Relaxed point defects in Sn7Hf5O24 (P1)

Each is one defect in a periodic cell, named by the atoms that it adds and removes. Nearby atoms may have rearranged, and its site needn't be the most stable one. Unless it was free, the lattice is the bulk crystal's, which may come from another functional.

Sn in place of one O atom (Hf15O71Sn22, charge +4), loosely relaxed in r2SCAN+rVV10:
108
Lattice="-6.4536 -1.0653 -9.0827 -4.3822 -5.6743 9.0827 -10.2578 6.738 0.0016" pbc="T T T"
O -10.363 1.403 -8.813
Sn -7.423 -0.732 -7.832
Hf -12.587 3.395 -7.333
O -14.577 3.617 -6.827
O -12.297 1.523 -6.639
O -9.542 1.302 -6.288
O -7.156 -0.496 -5.832
O -11.46 -0.705 -5.455
O -4.203 -0.51 -5.404
O -9.292 -2.758 -5.257
O -12.511 4.06 -5.286
Sn -12.832 0.791 -4.787
Sn -5.852 0.767 -4.822
Hf -14.507 4.188 -4.795
O -16.472 3.622 -4.69
O -14.367 2.08 -4.44
O -7.322 2.077 -4.39
Sn -7.731 -1.832 -4.338
Hf -16.338 1.497 -4.319
Hf -9.33 1.551 -4.294
O -11.308 1.672 -3.786
O -9.08 -0.362 -3.668
O -13.306 -0.615 -3.317
O -6.288 -0.593 -3.346
O -14.268 4.354 -2.768
O -10.976 -2.355 -2.722
O -11.456 4.199 -2.47
O -8.185 -2.522 -2.438
O -16.255 2.118 -2.296
O -9.227 2.116 -2.242
Sn -9.549 -1.039 -1.792
Hf -18.203 2.313 -1.799
Sn -16.584 -1.157 -1.739
O -13.188 1.719 -1.684
Hf -11.208 2.279 -1.733
Sn -12.918 5.48 -1.725
O -9.945 -5.014 -1.56
O -6.221 1.737 -1.646
O -11.113 0.17 -1.382
O -4.056 0.198 -1.429
Hf -6.072 -0.411 -1.332
Hf -13.097 -0.339 -1.301
O -18.058 0.179 -1.332
Sn -14.724 2.939 -1.293
Sn -7.739 2.993 -1.214
Sn -11.404 -3.442 -1.009
O -1.021 -0.234 -0.886
O -15.088 -0.225 -0.775
O -8.029 -0.193 -0.771
O -5.835 -2.292 -0.673
O -12.942 -2.243 -0.516
O -9.143 4.373 -0.529
O -13.35 4.19 -0.252
O -9.988 -2.325 -0.207
O -7.818 -4.206 0.198
O -10.991 2.463 0.273
O -15.224 2.273 0.577
O -11.944 -4.431 0.713
O -20.066 0.194 0.718
O -5.955 0.24 0.727
O -8.155 2.297 0.683
O -13.04 0.247 0.763
Sn -6.362 -2.975 1.156
O -17.034 -0.172 1.348
Sn -15.039 0.349 1.259
Sn -7.941 0.362 1.286
Sn -9.64 3.678 1.344
Sn -13.434 -3.004 1.363
O -2.952 -0.153 1.366
O -9.94 -0.127 1.449
Sn -8.288 -5.606 1.647
O -11.161 5.008 1.599
O -14.969 -1.729 1.68
O -7.852 -1.715 1.686
Sn -11.505 1.109 1.741
Hf -2.909 -2.267 1.767
Hf -9.864 -2.203 1.84
Sn -4.47 1.136 1.777
O -11.869 -2.103 2.3
O -4.889 -2.147 2.297
O -12.902 2.576 2.395
O -6.808 -4.413 2.514
O -9.576 -4.129 2.464
O -10.165 2.357 2.787
O -14.851 0.603 3.308
O -7.789 0.629 3.308
O -12.039 0.372 3.634
O -9.793 -1.659 3.854
Sn -13.389 1.825 4.2
Hf -4.82 -1.504 4.331
Hf -7.014 -4.21 4.381
Hf -11.781 -1.506 4.361
O -6.816 -2.164 4.495
O -13.775 -1.994 4.468
O -4.811 -3.742 4.675
Sn -15.344 -0.787 4.739
Sn -8.268 -0.73 4.786
O -8.723 -3.983 5.35
O -11.92 2.695 5.29
O -9.69 0.656 5.475
O -16.724 0.83 5.53
O -14.106 0.702 5.888
O -11.755 -1.175 6.425
Sn -5.28 -4.519 6.595
O -8.754 -1.53 6.652
Hf -8.748 -3.396 7.402
Hf -13.418 0.521 7.867
O -10.645 -1.476 8.796

Sn in place of one O atom (Hf15O71Sn22, charge +6), loosely relaxed in r2SCAN+rVV10:
108
Lattice="-6.4536 -1.0653 -9.0827 -4.3822 -5.6743 9.0827 -10.2578 6.738 0.0016" pbc="T T T"
O -10.437 1.396 -8.752
Sn -7.421 -0.638 -7.957
Hf -12.525 3.36 -7.35
Sn -10.925 0.125 -7.203
O -14.567 3.529 -6.803
O -12.376 1.508 -6.556
O -9.532 1.356 -6.279
O -7.131 -0.195 -5.964
O -4.436 -0.671 -5.46
O -11.497 -0.687 -5.413
O -12.411 3.972 -5.291
Sn -7.947 -1.763 -5.175
Hf -14.309 4.164 -4.888
Sn -5.723 0.861 -4.782
Sn -12.832 0.808 -4.662
O -16.618 3.823 -4.524
O -14.441 2.1 -4.357
O -7.27 2.081 -4.377
Hf -16.364 1.404 -4.334
Hf -9.239 1.525 -4.298
O -8.991 -0.547 -3.816
O -11.234 1.625 -3.741
O -18.344 1.721 -3.718
O -13.316 -0.637 -3.264
O -6.111 -0.415 -3.175
O -10.888 -2.466 -2.829
O -14.397 4.292 -2.761
Sn -6.267 -2.321 -2.602
O -11.427 4.168 -2.458
O -9.142 1.927 -2.18
O -16.347 2.393 -2.22
Sn -9.713 -1.105 -1.91
Sn -12.878 5.575 -1.823
Sn -16.625 -1.2 -1.694
O -13.12 1.684 -1.716
Hf -11.134 2.285 -1.721
O -10.062 -5.095 -1.639
O -6.128 1.84 -1.564
Hf -18.383 1.903 -1.64
O -7.782 -1.387 -1.47
O -11.133 0.142 -1.374
Sn -11.501 -3.712 -1.284
Hf -13.138 -0.412 -1.254
O -18.222 0.027 -1.317
O -4.06 0.164 -1.272
Sn -7.719 3.039 -1.251
Hf -5.999 -0.048 -1.056
Sn -14.562 2.851 -1.116
O -1.115 -0.297 -0.782
O -15.161 -0.117 -0.779
O -12.95 -2.324 -0.626
O -5.634 -2.214 -0.611
O -9.212 4.349 -0.592
O -10.098 -2.463 -0.356
O -13.227 4.221 -0.332
O -7.765 -4.237 0.232
O -11.064 2.507 0.314
O -11.97 -4.396 0.597
O -8.234 2.23 0.616
O -20.068 0.213 0.706
O -15.193 2.311 0.704
O -13.071 0.25 0.755
O -6.109 0.327 0.898
Sn -6.446 -3 1.248
Sn -13.399 -3.009 1.295
O -9.984 -0.103 1.342
Sn -15.063 0.336 1.312
Sn -9.663 3.707 1.304
O -17.053 -0.174 1.418
O -7.923 -1.627 1.539
O -14.947 -1.743 1.622
O -2.919 -0.146 1.615
Sn -8.048 0.461 1.561
Hf -2.994 -2.355 1.672
Hf -9.929 -2.247 1.686
Sn -8.309 -5.603 1.756
Sn -11.556 1.117 1.766
O -11.18 5.074 1.877
O -4.93 -2.067 2.188
O -11.888 -2.063 2.257
O -9.607 -4.095 2.423
O -12.923 2.562 2.421
O -6.909 -4.353 2.725
O -10.147 2.401 2.791
O -14.834 0.606 3.306
O -7.925 0.734 3.5
O -11.975 0.454 3.68
O -2.945 -1.932 3.777
O -9.797 -1.601 3.765
Hf -4.915 -1.556 4.266
Hf -11.77 -1.488 4.326
Sn -13.429 1.871 4.288
O -6.84 -2.084 4.404
O -13.751 -2.067 4.487
O -4.737 -3.65 4.634
Hf -6.681 -4.219 4.73
Sn -15.273 -0.772 4.758
Sn -8.309 -0.782 4.845
O -8.625 -3.99 5.369
O -16.813 0.585 5.406
O -9.714 0.698 5.571
O -13.937 0.501 5.762
O -11.616 -1.282 6.365
O -8.763 -1.482 6.712
O -6.522 -3.585 6.804
Hf -8.436 -3.348 7.369
Hf -13.813 0.54 7.758
O -10.74 -1.43 8.845

Sn in place of one O atom (Hf15O71Sn22, charge -2), loosely relaxed in r2SCAN+rVV10:
108
Lattice="-6.4536 -1.0653 -9.0827 -4.3822 -5.6743 9.0827 -10.2578 6.738 0.0016" pbc="T T T"
O -10.697 1.587 -8.747
O -15.488 4.976 -8.36
Sn -7.42 -0.852 -7.729
Hf -12.455 3.264 -7.384
O -14.391 3.377 -6.73
O -12.322 1.431 -6.588
O -9.515 1.363 -6.37
O -7.512 -0.572 -5.599
O -11.386 -0.687 -5.432
O -4.229 -0.826 -5.299
O -12.383 3.932 -5.321
Sn -12.785 0.736 -4.734
Sn -5.816 0.694 -4.737
Hf -14.371 4.044 -4.731
O -16.394 3.611 -4.612
Hf -9.27 1.421 -4.349
Hf -16.336 1.52 -4.332
O -14.326 1.959 -4.315
O -7.37 2.112 -4.341
Sn -7.749 -1.944 -4.23
O -11.255 1.634 -3.776
O -9.157 -0.443 -3.578
O -13.316 -0.621 -3.29
O -6.335 -0.609 -3.231
O -10.992 -2.357 -2.76
O -14.255 4.385 -2.717
O -11.506 4.15 -2.525
O -8.23 -2.601 -2.365
O -9.154 1.968 -2.301
O -16.238 2.128 -2.266
Sn -12.827 5.591 -1.769
Sn -16.611 -1.119 -1.748
Sn -9.581 -1.066 -1.736
Hf -18.235 2.212 -1.725
Hf -11.077 2.358 -1.728
O -6.124 1.734 -1.645
O -13.132 1.811 -1.637
O -9.996 -5.048 -1.459
O -18.167 0.127 -1.42
O -11.094 0.23 -1.374
Sn -7.671 2.976 -1.358
Sn -11.521 -3.666 -1.301
Hf -6.026 -0.378 -1.272
Hf -13.056 -0.262 -1.305
O -4.04 0.185 -1.326
Sn -14.721 3.01 -1.244
O -9.315 4.174 -0.939
O -1.031 -0.319 -0.771
O -15.078 -0.177 -0.783
O -12.934 -2.16 -0.654
O -8.02 -0.197 -0.733
O -5.795 -2.242 -0.544
O -10.192 -2.305 -0.266
O -13.318 4.265 -0.264
O -7.578 -4.227 0.144
O -12.428 -4.477 0.306
O -10.998 2.585 0.277
O -8.108 2.379 0.588
O -15.139 2.306 0.663
O -12.952 0.314 0.771
O -5.932 0.266 0.783
Sn -13.427 -2.972 1.191
Sn -9.53 3.915 1.176
Sn -6.433 -3.037 1.278
O -9.928 0.16 1.297
Sn -14.932 0.369 1.264
Sn -7.876 0.489 1.275
O -16.856 -0.282 1.366
O -3.001 -0.187 1.39
O -7.92 -1.655 1.628
Sn -10.219 -4.453 1.718
Hf -2.973 -2.277 1.743
Hf -9.962 -1.79 1.712
O -14.874 -1.697 1.661
O -11.226 4.914 1.727
Sn -18.425 0.771 1.781
Sn -4.428 1.159 1.786
Sn -11.505 1.337 1.789
O -11.929 -2.019 2.229
O -4.934 -2.115 2.284
O -12.957 2.603 2.475
O -10.074 2.514 2.741
O -6.903 -4.361 2.765
O -14.82 0.624 3.281
O -7.786 0.621 3.308
O -11.977 0.429 3.608
O -2.842 -1.745 3.828
O -9.836 -1.585 3.77
Hf -11.869 -1.521 4.328
Hf -4.793 -1.537 4.331
Sn -13.424 1.826 4.316
O -13.814 -2.068 4.433
O -6.798 -2.044 4.401
O -4.694 -3.643 4.704
Sn -15.32 -0.763 4.737
Hf -6.71 -4.175 4.754
Sn -8.29 -0.757 4.797
O -11.882 2.722 5.275
O -8.644 -4.042 5.383
O -16.666 0.694 5.474
O -9.656 0.686 5.474
O -13.887 0.422 5.745
O -11.551 -1.277 6.302
O -8.801 -1.512 6.66
O -6.564 -3.482 6.75
Hf -8.506 -3.399 7.376
Hf -13.694 0.581 7.801
O -10.792 -1.351 8.79

Sn in place of one O atom (Hf15O71Sn22, charge +3, atomic moments summing to 0.8 μB), loosely relaxed in r2SCAN+rVV10:
108
Lattice="-6.4536 -1.0653 -9.0827 -4.3822 -5.6743 9.0827 -10.2578 6.738 0.0016" pbc="T T T"
O -10.341 1.388 -8.82
Sn -7.421 -0.714 -7.841
Hf -12.587 3.392 -7.329
O -14.576 3.617 -6.827
O -12.304 1.515 -6.646
O -9.571 1.306 -6.269
O -7.161 -0.51 -5.832
O -11.468 -0.71 -5.459
O -4.219 -0.521 -5.416
O -9.289 -2.747 -5.264
O -12.504 4.025 -5.288
Sn -12.83 0.783 -4.788
Sn -5.873 0.757 -4.831
Hf -14.496 4.184 -4.793
O -16.462 3.619 -4.692
O -14.362 2.074 -4.442
O -7.327 2.081 -4.403
Sn -7.728 -1.843 -4.336
Hf -16.333 1.489 -4.316
Hf -9.33 1.559 -4.284
O -11.309 1.659 -3.776
O -9.045 -0.343 -3.665
O -13.319 -0.608 -3.31
O -6.285 -0.604 -3.345
O -10.968 -2.267 -2.756
O -14.273 4.337 -2.767
O -11.443 4.18 -2.458
O -8.187 -2.533 -2.44
O -16.254 2.11 -2.298
O -9.22 2.122 -2.235
Sn -9.547 -1.033 -1.803
Hf -18.218 2.294 -1.805
Sn -16.569 -1.17 -1.738
O -13.189 1.733 -1.678
Hf -11.204 2.277 -1.724
Sn -12.907 5.472 -1.746
O -9.905 -5.1 -1.635
O -6.196 1.737 -1.644
O -11.109 0.18 -1.364
O -4.065 0.165 -1.423
Hf -6.074 -0.412 -1.333
Hf -13.095 -0.321 -1.295
O -18.042 0.157 -1.338
Sn -14.736 2.944 -1.287
Sn -7.722 2.994 -1.212
Sn -11.441 -3.4 -0.996
O -1.036 -0.207 -0.898
O -15.089 -0.214 -0.773
O -8.034 -0.186 -0.773
O -5.846 -2.291 -0.664
O -12.961 -2.181 -0.453
O -9.125 4.388 -0.532
O -13.352 4.199 -0.256
O -9.984 -2.314 -0.212
O -7.818 -4.211 0.196
O -10.991 2.474 0.278
O -15.227 2.274 0.578
O -20.066 0.207 0.708
O -5.962 0.239 0.729
O -8.155 2.297 0.68
O -11.926 -4.396 0.815
O -13.043 0.28 0.768
Sn -6.367 -2.982 1.17
Sn -15.041 0.352 1.262
Sn -7.949 0.361 1.284
Sn -9.638 3.69 1.333
Sn -13.44 -3.004 1.389
O -17.035 -0.175 1.352
O -2.95 -0.147 1.369
O -9.946 -0.123 1.454
Sn -8.283 -5.602 1.648
O -11.159 5.02 1.588
O -14.974 -1.728 1.688
O -7.863 -1.715 1.681
Hf -2.906 -2.261 1.761
Hf -9.876 -2.209 1.835
Sn -11.504 1.123 1.752
Sn -4.473 1.131 1.774
O -11.874 -2.075 2.309
O -4.885 -2.137 2.279
O -12.894 2.588 2.406
O -6.795 -4.416 2.531
O -9.567 -4.125 2.47
O -10.151 2.366 2.783
O -14.845 0.601 3.295
O -7.79 0.622 3.308
O -12.035 0.382 3.643
O -9.793 -1.658 3.851
Sn -13.4 1.828 4.211
Hf -4.824 -1.519 4.332
Hf -7.038 -4.261 4.43
Hf -11.78 -1.498 4.36
O -6.822 -2.177 4.482
O -13.776 -1.991 4.47
O -4.779 -3.723 4.674
Sn -15.35 -0.782 4.74
Sn -8.26 -0.744 4.784
O -8.767 -4 5.336
O -11.903 2.694 5.274
O -9.684 0.644 5.473
O -16.749 0.712 5.473
O -14.126 0.676 5.862
O -11.729 -1.193 6.42
Sn -5.362 -4.443 6.606
O -8.736 -1.543 6.656
Hf -8.701 -3.423 7.383
Hf -13.429 0.547 7.83
O -10.633 -1.48 8.802

Sn in place of one O atom (Hf15O71Sn22, charge +5, atomic moments summing to 0.7 μB), loosely relaxed in r2SCAN+rVV10:
108
Lattice="-6.4536 -1.0653 -9.0827 -4.3822 -5.6743 9.0827 -10.2578 6.738 0.0016" pbc="T T T"
O -10.371 1.415 -8.813
Sn -7.425 -0.737 -7.827
Hf -12.597 3.392 -7.342
O -14.585 3.625 -6.831
O -12.293 1.528 -6.639
O -9.527 1.299 -6.299
O -7.158 -0.498 -5.832
O -11.454 -0.693 -5.455
O -4.195 -0.497 -5.392
O -9.297 -2.764 -5.256
O -12.523 4.068 -5.292
Sn -12.834 0.801 -4.79
Sn -5.86 0.766 -4.815
Hf -14.52 4.192 -4.796
O -16.481 3.617 -4.695
O -14.371 2.088 -4.442
O -7.328 2.074 -4.384
Sn -7.737 -1.837 -4.338
Hf -16.334 1.494 -4.324
Hf -9.335 1.541 -4.302
O -11.312 1.689 -3.793
O -9.1 -0.375 -3.675
O -13.291 -0.617 -3.323
O -6.296 -0.599 -3.347
O -14.276 4.367 -2.768
O -10.983 -2.393 -2.7
O -11.462 4.225 -2.478
O -8.19 -2.518 -2.434
O -16.247 2.124 -2.298
O -9.238 2.11 -2.249
Sn -9.541 -1.02 -1.788
Hf -18.172 2.327 -1.801
Sn -16.588 -1.154 -1.739
O -13.19 1.716 -1.688
O -6.257 1.722 -1.653
Hf -11.215 2.289 -1.739
Sn -12.936 5.499 -1.726
O -9.98 -4.971 -1.549
O -11.116 0.171 -1.386
O -4.063 0.223 -1.429
Hf -6.073 -0.42 -1.332
Hf -13.1 -0.341 -1.307
O -18.065 0.191 -1.328
Sn -14.716 2.943 -1.29
Sn -7.756 2.981 -1.214
Sn -11.34 -3.415 -0.962
O -1.027 -0.188 -0.916
O -15.089 -0.227 -0.776
O -8.023 -0.188 -0.765
O -5.839 -2.3 -0.672
O -12.932 -2.271 -0.54
O -9.16 4.351 -0.522
O -13.348 4.201 -0.257
O -9.943 -2.292 -0.184
O -7.828 -4.209 0.196
O -10.991 2.459 0.269
O -15.219 2.274 0.578
O -11.963 -4.45 0.666
O -20.069 0.193 0.711
O -5.947 0.237 0.726
O -8.154 2.3 0.692
O -13.042 0.225 0.761
Sn -6.36 -2.978 1.159
O -17.039 -0.175 1.339
Sn -15.043 0.349 1.258
Sn -7.929 0.365 1.291
Sn -13.44 -2.994 1.358
O -2.953 -0.154 1.359
Sn -9.646 3.666 1.359
O -9.925 -0.126 1.458
O -11.165 5.008 1.583
Sn -8.288 -5.608 1.651
O -14.975 -1.725 1.686
O -7.833 -1.711 1.709
Sn -11.499 1.094 1.721
Hf -2.914 -2.267 1.766
Sn -4.466 1.142 1.772
Hf -9.843 -2.191 1.868
O -4.893 -2.16 2.321
O -11.858 -2.12 2.294
O -12.902 2.568 2.378
O -6.804 -4.419 2.51
O -9.577 -4.132 2.468
O -10.179 2.348 2.791
O -14.852 0.604 3.319
O -7.789 0.635 3.315
O -12.03 0.356 3.618
O -9.79 -1.661 3.872
Sn -13.359 1.809 4.173
Hf -4.821 -1.481 4.331
Hf -7.05 -4.2 4.37
Hf -11.78 -1.516 4.37
O -6.814 -2.168 4.52
O -13.772 -2.005 4.457
O -4.822 -3.749 4.698
Sn -15.342 -0.817 4.717
Sn -8.265 -0.721 4.793
O -11.929 2.69 5.3
O -8.74 -3.97 5.365
O -9.693 0.66 5.479
O -16.733 0.887 5.553
O -14.059 0.675 5.886
O -11.775 -1.167 6.436
Sn -5.155 -4.604 6.527
O -8.756 -1.521 6.654
Hf -8.807 -3.377 7.417
Hf -13.391 0.482 7.892
O -10.642 -1.491 8.784

Sn in place of one O atom (Hf15O71Sn22, charge -1, atomic moments summing to 0.9 μB), loosely relaxed in r2SCAN+rVV10:
108
Lattice="-6.4536 -1.0653 -9.0827 -4.3822 -5.6743 9.0827 -10.2578 6.738 0.0016" pbc="T T T"
O -10.504 1.501 -8.807
O -15.491 5.002 -8.361
Sn -7.387 -0.968 -7.686
Hf -12.512 3.314 -7.358
O -14.433 3.382 -6.719
O -12.28 1.465 -6.625
O -9.478 1.375 -6.376
O -7.492 -0.578 -5.554
O -4.385 -0.781 -5.42
O -11.369 -0.66 -5.438
O -12.427 3.98 -5.319
Sn -12.783 0.771 -4.761
Sn -5.869 0.677 -4.688
Hf -14.412 4.107 -4.739
O -16.413 3.61 -4.602
Hf -9.284 1.418 -4.344
Hf -16.323 1.524 -4.335
O -14.324 2.002 -4.341
O -7.368 2.104 -4.322
Sn -7.769 -1.965 -4.195
O -11.259 1.655 -3.784
O -9.153 -0.442 -3.554
O -13.302 -0.594 -3.307
O -6.333 -0.639 -3.205
O -10.98 -2.333 -2.765
O -14.258 4.39 -2.727
O -11.493 4.166 -2.52
O -8.242 -2.609 -2.333
O -9.162 1.981 -2.302
O -16.236 2.123 -2.265
Sn -12.828 5.596 -1.772
Sn -16.61 -1.123 -1.745
Sn -9.581 -1.064 -1.702
Hf -18.233 2.195 -1.744
Hf -11.086 2.36 -1.73
O -6.139 1.723 -1.642
O -13.133 1.807 -1.642
O -9.994 -5.048 -1.461
O -18.175 0.114 -1.404
O -11.096 0.226 -1.365
O -4.052 0.173 -1.351
Sn -7.674 2.977 -1.355
Sn -11.515 -3.653 -1.349
Hf -6.019 -0.392 -1.254
Hf -13.059 -0.262 -1.313
Sn -14.717 3.007 -1.254
O -9.308 4.183 -0.909
O -1.035 -0.312 -0.763
O -15.081 -0.176 -0.784
O -12.94 -2.174 -0.678
O -8.016 -0.2 -0.716
O -5.806 -2.262 -0.543
O -13.318 4.262 -0.272
O -10.173 -2.334 -0.237
O -7.56 -4.285 0.147
O -10.999 2.556 0.277
O -12.144 -4.336 0.437
O -8.099 2.375 0.593
O -15.125 2.313 0.669
O -12.961 0.29 0.773
O -5.906 0.279 0.785
Sn -13.418 -2.932 1.192
Sn -9.535 3.861 1.184
Sn -6.424 -3.053 1.275
O -9.918 0.146 1.309
Sn -14.944 0.368 1.26
Sn -7.854 0.491 1.276
O -16.885 -0.252 1.358
O -2.982 -0.21 1.399
O -7.891 -1.663 1.638
Sn -18.464 0.839 1.641
Sn -10.355 -4.445 1.723
Hf -2.992 -2.299 1.738
Hf -9.914 -1.777 1.738
O -14.905 -1.701 1.655
O -11.224 4.844 1.749
Sn -4.386 1.168 1.777
Sn -11.515 1.309 1.79
O -11.902 -2.021 2.234
O -4.941 -2.121 2.294
O -12.958 2.59 2.474
O -10.079 2.479 2.746
O -6.965 -4.364 2.754
O -14.839 0.634 3.278
O -7.77 0.637 3.301
O -11.994 0.416 3.611
O -2.845 -1.744 3.83
O -9.822 -1.58 3.786
Hf -11.866 -1.519 4.33
Hf -4.795 -1.511 4.322
Sn -13.432 1.83 4.312
O -13.813 -2.062 4.426
O -6.792 -2.041 4.428
Hf -6.707 -4.172 4.736
O -4.701 -3.635 4.708
Sn -15.328 -0.76 4.731
Sn -8.276 -0.733 4.803
O -8.662 -4.056 5.333
O -11.882 2.712 5.279
O -16.715 0.681 5.444
O -9.653 0.694 5.479
O -13.909 0.437 5.742
O -11.562 -1.272 6.31
O -8.797 -1.508 6.649
O -6.573 -3.527 6.789
Hf -8.539 -3.408 7.334
Hf -13.709 0.575 7.783
O -10.748 -1.384 8.795
